Relaxed structures from a DFT study of the reaction O-H* + MgCp2 → O-Mg(C5H5)* + CpH (first ligand exchange) on Si(100)-(2×1), with one OH and one H on each dimer, and every OH on the same side of the row

They can include metastable forms, forms that only their symmetry keeps from distorting, and reference structures, such as a clean host or a free molecule. Many lattices were held, and may come from another functional. Learned potentials proposed many of the starting structures, and made any amorphous part.

A slab (5 C, 28 H, 1 Mg, 4 O and 56 Si atoms), relaxed in r2SCAN+rVV10 with the first 32 atoms held:
94
Lattice="10.8715 0 0 0 10.8715 0 0 0 27.5" pbc="T T F"
H 0.806 0.806 6.005
H 6.239 0.804 6
H 1.912 1.912 6.005
H 7.35 1.914 6
H 3.524 3.524 6.005
H 8.957 3.522 6
H 4.63 4.63 6.005
H 10.068 4.632 6
H 0.804 6.239 6
H 6.242 6.242 6.005
H 7.348 7.348 6.005
H 1.914 7.35 6
H 3.522 8.957 6
H 8.959 8.959 6.005
H 4.632 10.068 6
H 10.066 10.066 6.005
Si 0 0 6.928
Si 5.436 0 6.928
Si 2.718 2.718 6.928
Si 8.154 2.718 6.928
Si 0 5.436 6.928
Si 5.436 5.436 6.928
Si 2.718 8.154 6.928
Si 8.154 8.154 6.928
Si 4.077 1.359 8.287
Si 9.513 1.359 8.287
Si 1.359 4.077 8.287
Si 6.795 4.077 8.287
Si 4.077 6.795 8.287
Si 9.513 6.795 8.287
Si 1.359 9.513 8.287
Si 6.795 9.513 8.287
Si 8.133 0.023 9.646
Si 5.47 2.693 9.639
Si 10.846 2.74 9.641
Si 8.169 5.412 9.642
Si 2.695 5.46 9.64
Si 0.018 8.145 9.646
Si 5.411 8.177 9.642
Si 2.737 10.843 9.639
Si 1.347 1.344 10.91
Si 4.088 4.078 10.902
Si 6.789 6.795 10.921
Si 9.517 9.53 10.939
Si 6.806 1.361 11.085
Si 9.501 4.071 11.075
Si 1.36 6.805 11.068
Si 4.076 9.511 11.077
Si 2.752 2.68 12.185
Si 5.434 5.43 12.245
Si 8.166 8.139 12.233
Si 10.866 0.021 12.281
Si 10.87 5.439 12.443
Si 8.169 2.706 12.501
Si 2.713 8.159 12.48
Si 5.445 10.865 12.469
Si 1.421 3.957 13.605
Si 4.006 1.408 13.712
Si 6.729 4.145 13.725
Si 4.14 6.729 13.739
Si 9.453 6.853 13.723
Si 6.87 9.427 13.705
Si 1.296 9.591 13.738
Si 9.607 1.321 13.81
Si 3.184 4.873 14.832
Si 2.215 0.513 14.949
Si 4.927 3.208 14.914
Si 7.655 5.935 14.938
Si 10.369 8.655 14.932
Si 8.64 10.356 14.948
Si 0.554 2.29 15.035
Si 5.942 7.649 14.952
H 2.634 0.127 16.331
H 5.243 2.878 16.337
H 8.023 5.567 16.339
H 10.727 8.279 16.335
O 2.542 5.17 16.409
O 0.354 2.902 16.502
O 5.442 8.056 16.488
O 8.063 10.663 16.485
H 3.018 5.822 16.941
H 5.979 8.721 16.935
H 8.606 0.363 17.038
Mg 1.06 4.296 17.549
H 0.652 7.198 18.528
H 9.498 5.464 18.903
C 0.739 6.194 18.923
C 10.542 5.281 19.124
C 1.933 5.572 19.364
H 2.918 6.022 19.38
C 0.206 4.099 19.692
C 1.607 4.272 19.828
H 10.518 3.213 19.961
H 2.298 3.556 20.253

A slab (5 C, 28 H, 1 Mg, 4 O and 56 Si atoms), relaxed in r2SCAN+rVV10 with the first 32 atoms held:
94
Lattice="10.8715 0 0 0 10.8715 0 0 0 27.5" pbc="T T F"
H 0.806 0.806 6.005
H 6.239 0.804 6
H 1.912 1.912 6.005
H 7.35 1.914 6
H 3.524 3.524 6.005
H 8.957 3.522 6
H 4.63 4.63 6.005
H 10.068 4.632 6
H 0.804 6.239 6
H 6.242 6.242 6.005
H 7.348 7.348 6.005
H 1.914 7.35 6
H 3.522 8.957 6
H 8.959 8.959 6.005
H 4.632 10.068 6
H 10.066 10.066 6.005
Si 0 0 6.928
Si 5.436 0 6.928
Si 2.718 2.718 6.928
Si 8.154 2.718 6.928
Si 0 5.436 6.928
Si 5.436 5.436 6.928
Si 2.718 8.154 6.928
Si 8.154 8.154 6.928
Si 4.077 1.359 8.287
Si 9.513 1.359 8.287
Si 1.359 4.077 8.287
Si 6.795 4.077 8.287
Si 4.077 6.795 8.287
Si 9.513 6.795 8.287
Si 1.359 9.513 8.287
Si 6.795 9.513 8.287
Si 8.131 0.026 9.642
Si 5.462 2.704 9.642
Si 10.85 2.738 9.645
Si 8.175 5.401 9.639
Si 2.695 5.46 9.643
Si 0.029 8.137 9.639
Si 5.411 8.175 9.639
Si 2.728 10.85 9.644
Si 1.342 1.349 10.933
Si 4.08 4.084 10.922
Si 6.788 6.781 10.905
Si 9.527 9.526 10.912
Si 6.803 1.373 11.077
Si 9.511 4.068 11.082
Si 1.362 6.8 11.077
Si 4.066 9.508 11.069
Si 2.74 2.694 12.22
Si 8.193 8.114 12.181
Si 10.846 0.012 12.281
Si 5.431 5.445 12.259
Si 5.436 10.87 12.439
Si 8.172 2.705 12.502
Si 0.006 5.433 12.463
Si 2.713 8.158 12.488
Si 6.92 9.449 13.596
Si 4.015 1.405 13.722
Si 1.44 3.99 13.674
Si 6.737 4.153 13.722
Si 9.465 6.869 13.717
Si 1.277 9.582 13.735
Si 9.555 1.272 13.82
Si 4.13 6.733 13.772
Si 5.998 7.702 14.842
Si 2.207 0.507 14.937
Si 4.953 3.204 14.917
Si 3.215 4.876 14.939
Si 7.662 5.954 14.926
Si 0.511 2.244 14.959
Si 10.357 8.664 14.951
Si 8.581 10.325 15.031
H 2.581 0.129 16.333
H 5.304 2.864 16.333
H 7.993 5.627 16.346
H 10.747 8.243 16.331
O 5.692 8.369 16.412
O 0.128 2.758 16.489
O 2.672 5.142 16.506
O 7.941 10.518 16.481
H 0.68 3.477 16.821
H 4.931 8.007 16.883
H 3.312 4.965 17.202
Mg 6.444 9.982 17.463
H 4.188 1.117 17.93
H 3.532 9.44 18.444
C 4.789 0.41 18.486
C 4.447 9.931 18.754
C 6.031 0.68 19.115
H 6.567 1.619 19.09
C 5.486 9.361 19.53
C 6.467 10.365 19.753
H 5.513 8.352 19.92
H 7.379 10.248 20.323

A slab (5 C, 28 H, 1 Mg, 4 O and 56 Si atoms), relaxed in r2SCAN+rVV10 with the first 32 atoms held:
94
Lattice="10.8715 0 0 0 10.8715 0 0 0 27.5" pbc="T T F"
H 0.806 0.806 6.006
H 6.239 0.804 6
H 1.912 1.912 6.006
H 7.35 1.914 6
H 3.524 3.524 6.006
H 8.957 3.522 6
H 4.63 4.63 6.006
H 10.068 4.632 6
H 0.804 6.239 6
H 6.242 6.242 6.006
H 7.348 7.348 6.006
H 1.914 7.35 6
H 3.522 8.957 6
H 8.959 8.959 6.006
H 4.632 10.068 6
H 10.066 10.066 6.006
Si 0 0 6.928
Si 5.436 0 6.928
Si 2.718 2.718 6.928
Si 8.154 2.718 6.928
Si 0 5.436 6.928
Si 5.436 5.436 6.928
Si 2.718 8.154 6.928
Si 8.154 8.154 6.928
Si 4.077 1.359 8.287
Si 9.513 1.359 8.287
Si 1.359 4.077 8.287
Si 6.795 4.077 8.287
Si 4.077 6.795 8.287
Si 9.513 6.795 8.287
Si 1.359 9.513 8.287
Si 6.795 9.513 8.287
Si 8.133 0.022 9.646
Si 5.47 2.694 9.639
Si 10.847 2.741 9.641
Si 8.169 5.412 9.643
Si 2.695 5.461 9.64
Si 0.018 8.145 9.646
Si 5.413 8.177 9.643
Si 2.737 10.843 9.639
Si 1.348 1.345 10.91
Si 4.088 4.078 10.902
Si 6.79 6.795 10.923
Si 9.517 9.528 10.938
Si 6.805 1.361 11.084
Si 9.501 4.071 11.076
Si 1.359 6.805 11.07
Si 4.077 9.51 11.078
Si 2.754 2.679 12.185
Si 5.431 5.43 12.247
Si 8.17 8.136 12.236
Si 10.866 0.021 12.276
Si 10.87 5.438 12.446
Si 8.168 2.706 12.499
Si 2.713 8.157 12.48
Si 5.444 10.865 12.469
Si 1.423 3.955 13.605
Si 4.007 1.408 13.715
Si 6.728 4.145 13.723
Si 4.135 6.726 13.743
Si 9.455 6.852 13.731
Si 6.869 9.425 13.703
Si 1.297 9.592 13.734
Si 9.604 1.317 13.804
Si 3.182 4.868 14.842
Si 2.214 0.513 14.949
Si 4.929 3.208 14.918
Si 7.652 5.934 14.939
Si 10.373 8.66 14.932
Si 8.638 10.354 14.946
Si 0.549 2.285 15.029
Si 5.939 7.65 14.951
H 2.629 0.125 16.331
H 5.251 2.875 16.339
H 8.011 5.555 16.34
H 10.741 8.3 16.336
O 2.533 5.162 16.418
O 0.335 2.9 16.492
O 5.437 8.061 16.484
O 8.059 10.655 16.483
H 2.978 5.851 16.931
H 5.979 8.719 16.936
H 8.617 0.326 17.05
Mg 0.914 4.402 17.46
H 9.741 6.608 17.971
H 1.423 7.307 18.424
C 10.472 6.021 18.512
C 0.95 6.389 18.753
H 9.306 4.227 19.147
C 10.239 4.774 19.148
C 1.555 5.362 19.517
C 0.575 4.362 19.761
H 2.573 5.355 19.885
H 0.72 3.455 20.333

A slab (5 C, 28 H, 1 Mg, 4 O and 56 Si atoms), relaxed in r2SCAN+rVV10 with the first 32 atoms held:
94
Lattice="10.8715 0 0 0 10.8715 0 0 0 27.5" pbc="T T F"
H 0.806 0.806 6.005
H 6.239 0.804 6
H 1.912 1.912 6.005
H 7.35 1.914 6
H 3.524 3.524 6.005
H 8.957 3.522 6
H 4.63 4.63 6.005
H 10.068 4.632 6
H 0.804 6.239 6
H 6.242 6.242 6.005
H 7.348 7.348 6.005
H 1.914 7.35 6
H 3.522 8.957 6
H 8.959 8.959 6.005
H 4.632 10.068 6
H 10.066 10.066 6.005
Si 0 0 6.928
Si 5.436 0 6.928
Si 2.718 2.718 6.928
Si 8.154 2.718 6.928
Si 0 5.436 6.928
Si 5.436 5.436 6.928
Si 2.718 8.154 6.928
Si 8.154 8.154 6.928
Si 4.077 1.359 8.287
Si 9.513 1.359 8.287
Si 1.359 4.077 8.287
Si 6.795 4.077 8.287
Si 4.077 6.795 8.287
Si 9.513 6.795 8.287
Si 1.359 9.513 8.287
Si 6.795 9.513 8.287
Si 8.131 0.025 9.641
Si 5.459 2.703 9.642
Si 10.85 2.739 9.646
Si 8.178 5.402 9.638
Si 2.695 5.46 9.643
Si 0.029 8.135 9.639
Si 5.411 8.177 9.64
Si 2.728 10.853 9.645
Si 1.344 1.354 10.936
Si 4.077 4.082 10.923
Si 6.793 6.783 10.902
Si 9.526 9.523 10.909
Si 6.8 1.371 11.075
Si 9.51 4.068 11.083
Si 1.361 6.796 11.078
Si 4.067 9.513 11.069
Si 2.736 2.7 12.234
Si 5.441 5.44 12.247
Si 8.192 8.116 12.185
Si 10.851 0.006 12.274
Si 5.433 0.002 12.445
Si 8.166 2.705 12.498
Si 0.006 5.428 12.468
Si 2.715 8.159 12.481
Si 6.916 9.448 13.603
Si 4.019 1.417 13.731
Si 1.446 4.002 13.699
Si 6.727 4.146 13.724
Si 4.145 6.736 13.744
Si 9.464 6.866 13.715
Si 1.279 9.577 13.733
Si 9.554 1.268 13.8
Si 6.001 7.692 14.843
Si 2.211 0.5 14.933
Si 0.516 2.235 14.943
Si 4.938 3.22 14.94
Si 3.22 4.931 14.949
Si 7.664 5.945 14.918
Si 10.357 8.66 14.947
Si 8.585 10.326 15.025
H 2.576 0.133 16.337
H 5.315 2.861 16.341
H 7.999 5.618 16.337
H 10.745 8.247 16.331
O 5.704 8.345 16.417
O 0.208 2.819 16.477
O 2.801 5.431 16.481
O 7.968 10.543 16.486
H 2.134 4.894 16.924
H 5.015 7.903 16.93
H 10.546 2.255 17.047
Mg 6.468 9.962 17.457
H 4.272 1.141 17.995
C 4.862 0.406 18.527
H 3.57 9.459 18.45
C 4.493 9.929 18.769
C 6.115 0.634 19.15
H 6.664 1.567 19.146
C 5.527 9.32 19.521
C 6.532 10.296 19.756
H 5.535 8.301 19.888
H 7.444 10.147 20.32
